Relaxed crystal structures

Al15Si8SbSe8 (C2), relaxed in r2SCANh:
{"group": "C2", "cell": {"a": 11.562, "b": 11.248, "c": 12.758, "beta": 114.64}, "sites": [["Al", "2a", 0, 0, 0], ["Al", "2a", 0, 0.498, 0], ["Al", "2b", 0, 0.2473, 0.5], ["Al", "4c", 0.0885, 0.254, 0.2376], ["Al", "4c", 0.1141, 0.7593, 0.2523], ["Al", "4c", 0.1207, 0.5121, 0.749], ["Al", "4c", 0.1249, 0.0073, 0.749], ["Al", "4c", 0.2393, 0.7718, 0.9943], ["Al", "4c", 0.2436, 0.5228, 0.5007], ["Si", "4c", 0.0561, 0.6357, 0.3797], ["Si", "4c", 0.0581, 0.8853, 0.8695], ["Si", "4c", 0.0588, 0.1245, 0.3759], ["Si", "4c", 0.0784, 0.3856, 0.8823], ["Sb", "2b", 0, 0.7959, 0.5], ["Se", "4c", 0.1849, 0.1356, 0.124], ["Se", "4c", 0.1845, 0.6346, 0.1244], ["Se", "4c", 0.188, 0.3802, 0.6244], ["Se", "4c", 0.2395, 0.8933, 0.653]]}

Al15Si8BiSe8 (C2), relaxed in r2SCANh:
{"group": "C2", "cell": {"a": 11.562, "b": 11.3, "c": 12.784, "beta": 114.74}, "sites": [["Al", "2a", 0, 0, 0], ["Al", "2a", 0, 0.498, 0], ["Al", "2b", 0, 0.2484, 0.5], ["Al", "4c", 0.0898, 0.2544, 0.2377], ["Al", "4c", 0.1142, 0.7592, 0.2517], ["Al", "4c", 0.1207, 0.5105, 0.75], ["Al", "4c", 0.1252, 0.0103, 0.751], ["Al", "4c", 0.239, 0.7723, 0.9927], ["Al", "4c", 0.2435, 0.5239, 0.5004], ["Si", "4c", 0.0564, 0.6335, 0.3768], ["Si", "4c", 0.0576, 0.8863, 0.869], ["Si", "4c", 0.059, 0.1261, 0.376], ["Si", "4c", 0.0783, 0.3845, 0.883], ["Bi", "2b", 0, 0.7992, 0.5], ["Se", "4c", 0.1839, 0.6363, 0.1224], ["Se", "4c", 0.1854, 0.1352, 0.1245], ["Se", "4c", 0.1882, 0.3809, 0.6241], ["Se", "4c", 0.2415, 0.8985, 0.6561]]}

ScAl15Si8Se8 (C2), relaxed in r2SCANh:
{"group": "C2", "cell": {"a": 11.464, "b": 11.388, "c": 12.85, "beta": 115.82}, "sites": [["Sc", "2a", 0, 0, 0], ["Al", "2a", 0, 0.464, 0], ["Al", "2b", 0, 0.213, 0.5], ["Al", "2b", 0, 0.7118, 0.5], ["Al", "4c", 0.104, 0.4696, 0.7437], ["Al", "4c", 0.1145, 0.9725, 0.7527], ["Al", "4c", 0.1153, 0.723, 0.2503], ["Al", "4c", 0.1201, 0.2271, 0.254], ["Al", "4c", 0.2441, 0.7383, 0.9994], ["Al", "4c", 0.2445, 0.9844, 0.4956], ["Si", "4c", 0.057, 0.8497, 0.8761], ["Si", "4c", 0.0594, 0.0993, 0.372], ["Si", "4c", 0.0612, 0.3452, 0.8759], ["Si", "4c", 0.0695, 0.5969, 0.3791], ["Se", "4c", 0.1848, 0.8504, 0.6225], ["Se", "4c", 0.1873, 0.3476, 0.6249], ["Se", "4c", 0.1871, 0.5976, 0.1244], ["Se", "4c", 0.2127, 0.108, 0.1417]]}

Al16SnSi7Se8 (I-4), relaxed in r2SCANh:
{"group": "I-4", "cell": {"a": 8.106, "c": 23.117}, "sites": [["Al", "8g", 0.009, 0.2536, 0.0666], ["Al", "8g", 0.0101, 0.7386, 0.8128], ["Al", "8g", 0.0103, 0.743, 0.3106], ["Al", "8g", 0.0108, 0.2384, 0.5625], ["Sn", "2a", 0, 0, 0], ["Si", "2b", 0, 0, 0.5], ["Si", "2c", 0, 0.5, 0.25], ["Si", "2d", 0, 0.5, 0.75], ["Si", "8g", 0.2469, 0.2473, 0.6265], ["Se", "4e", 0, 0, 0.2477], ["Se", "4f", 0, 0.5, 0], ["Se", "8g", 0.2466, 0.7532, 0.6266]]}

InAl15Si8Se8 (C2), relaxed in r2SCANh:
{"group": "C2", "cell": {"a": 11.456, "b": 11.438, "c": 12.882, "beta": 116.34}, "sites": [["In", "2a", 0, 0, 0], ["Al", "2a", 0, 0.5123, 0], ["Al", "2b", 0, 0.2626, 0.5], ["Al", "2b", 0, 0.7618, 0.5], ["Al", "4c", 0.1119, 0.5232, 0.7485], ["Al", "4c", 0.1157, 0.2743, 0.2507], ["Al", "4c", 0.117, 0.0243, 0.7474], ["Al", "4c", 0.1171, 0.7688, 0.2535], ["Al", "4c", 0.2469, 0.0315, 0.4957], ["Al", "4c", 0.2478, 0.2812, 0.0017], ["Si", "4c", 0.0613, 0.149, 0.3739], ["Si", "4c", 0.0627, 0.3978, 0.8753], ["Si", "4c", 0.0662, 0.6447, 0.3791], ["Si", "4c", 0.0663, 0.8899, 0.8652], ["Se", "4c", 0.1868, 0.6482, 0.124], ["Se", "4c", 0.1871, 0.8982, 0.6221], ["Se", "4c", 0.1879, 0.3967, 0.6265], ["Se", "4c", 0.1954, 0.1515, 0.1327]]}

GaAl15Si8Se8 (C2), relaxed in r2SCANh:
{"group": "C2", "cell": {"a": 11.412, "b": 11.399, "c": 12.815, "beta": 116.3}, "sites": [["Ga", "2a", 0, 0, 0], ["Al", "2a", 0, 0.5105, 0], ["Al", "2b", 0, 0.2619, 0.5], ["Al", "2b", 0, 0.7613, 0.5], ["Al", "4c", 0.1149, 0.0228, 0.7494], ["Al", "4c", 0.115, 0.5224, 0.7505], ["Al", "4c", 0.1156, 0.2706, 0.2489], ["Al", "4c", 0.1164, 0.7709, 0.2507], ["Al", "4c", 0.2494, 0.0312, 0.4999], ["Al", "4c", 0.2485, 0.2799, 0.0008], ["Si", "4c", 0.0625, 0.3959, 0.8748], ["Si", "4c", 0.0629, 0.1471, 0.375], ["Si", "4c", 0.0632, 0.646, 0.3754], ["Si", "4c", 0.0633, 0.8948, 0.8735], ["Se", "4c", 0.1875, 0.3967, 0.6252], ["Se", "4c", 0.1875, 0.6463, 0.1246], ["Se", "4c", 0.1871, 0.8963, 0.6253], ["Se", "4c", 0.188, 0.1451, 0.1255]]}

Al16GeSi7Se8 (I-4), relaxed in r2SCANh:
{"group": "I-4", "cell": {"a": 8.064, "c": 22.994}, "sites": [["Al", "8g", 0.01, 0.2398, 0.4375], ["Al", "8g", 0.0105, 0.241, 0.9372], ["Al", "8g", 0.01, 0.7398, 0.1875], ["Al", "8g", 0.01, 0.7402, 0.6877], ["Ge", "2a", 0, 0, 0], ["Si", "2b", 0, 0, 0.5], ["Si", "2c", 0, 0.5, 0.25], ["Si", "2d", 0, 0.5, 0.75], ["Si", "8g", 0.2495, 0.2497, 0.3748], ["Se", "4e", 0, 0, 0.2498], ["Se", "4f", 0, 0.5, 0], ["Se", "8g", 0.2498, 0.25, 0.6251]]}

Al16Si8TeSe7 (I-4), relaxed in r2SCANh:
{"group": "I-4", "cell": {"a": 8.106, "c": 23.072}, "sites": [["Al", "8g", 0.0092, 0.2716, 0.0662], ["Al", "8g", 0.0104, 0.7586, 0.8132], ["Al", "8g", 0.0099, 0.7634, 0.3108], ["Al", "8g", 0.0109, 0.2592, 0.5621], ["Si", "4e", 0, 0, 0.2476], ["Si", "4f", 0, 0.5, 0.5], ["Si", "8g", 0.2469, 0.7529, 0.374], ["Te", "2a", 0, 0, 0], ["Se", "2b", 0, 0, 0.5], ["Se", "2c", 0, 0.5, 0.25], ["Se", "2d", 0, 0.5, 0.75], ["Se", "8g", 0.2467, 0.7524, 0.626]]}

Al16Si8Se7S (I-4), relaxed in r2SCANh:
{"group": "I-4", "cell": {"a": 8.032, "c": 22.916}, "sites": [["Al", "8g", 0.0096, 0.2393, 0.1873], ["Al", "8g", 0.0102, 0.2476, 0.6899], ["Al", "8g", 0.0099, 0.739, 0.9379], ["Al", "8g", 0.0103, 0.7421, 0.4364], ["Si", "4e", 0, 0, 0.2502], ["Si", "4f", 0, 0.5, 0.0015], ["Si", "8g", 0.2479, 0.252, 0.6257], ["Se", "2a", 0, 0, 0], ["Se", "2b", 0, 0, 0.5], ["Se", "2c", 0, 0.5, 0.25], ["Se", "8g", 0.2481, 0.7485, 0.6256], ["S", "2d", 0, 0.5, 0.75]]}
